Relaxed crystal structures

Zr3Ni3As4 (I-43d), relaxed in r2SCAN+rVV10:
{"group": "I-43d", "cell": {"a": 8.605}, "sites": [["Zr", "12a", 0.375, 0, 0.25], ["Ni", "12b", 0.875, 0, 0.25], ["As", "16c", 0.0803, 0.0803, 0.0803]]}

La4As3H3 (I-43d), relaxed in r2SCAN+rVV10:
{"group": "I-43d", "cell": {"a": 9.281}, "sites": [["As", "12a", 0.375, 0, 0.25], ["H", "12b", 0.875, 0, 0.25], ["La", "16c", 0.061, 0.061, 0.061]]}

Th3As4 (I-43d), relaxed in LDA:
{"group": "I-43d", "cell": {"a": 8.735}, "sites": [["Th", "12a", 0.375, 0, 0.25], ["As", "16c", 0.0796, 0.0796, 0.0796]]}

Th3As4 (Pnma), relaxed in r2SCAN+rVV10:
{"group": "Pnma", "cell": {"a": 11.751, "b": 4.248, "c": 15.09}, "sites": [["Th", "4c", 0.7374, 0.25, 0.6609], ["Th", "4c", 0.434, 0.25, 0.1046], ["Th", "4c", 0.3936, 0.25, 0.5988], ["As", "4c", 0.224, 0.25, 0.2022], ["As", "4c", 0.1663, 0.25, 0.481], ["As", "4c", 0.4958, 0.25, 0.781], ["As", "4c", 0.4291, 0.25, 0.4045]]}

Th3As4 (R-3m), relaxed in r2SCAN+rVV10:
{"group": "R-3m", "cell": {"a": 4.636, "c": 31.51}, "sites": [["Th", "3a", 0, 0, 0], ["Th", "6c", 0, 0, 0.2272], ["As", "6c", 0, 0, 0.1323], ["As", "6c", 0, 0, 0.3791]]}
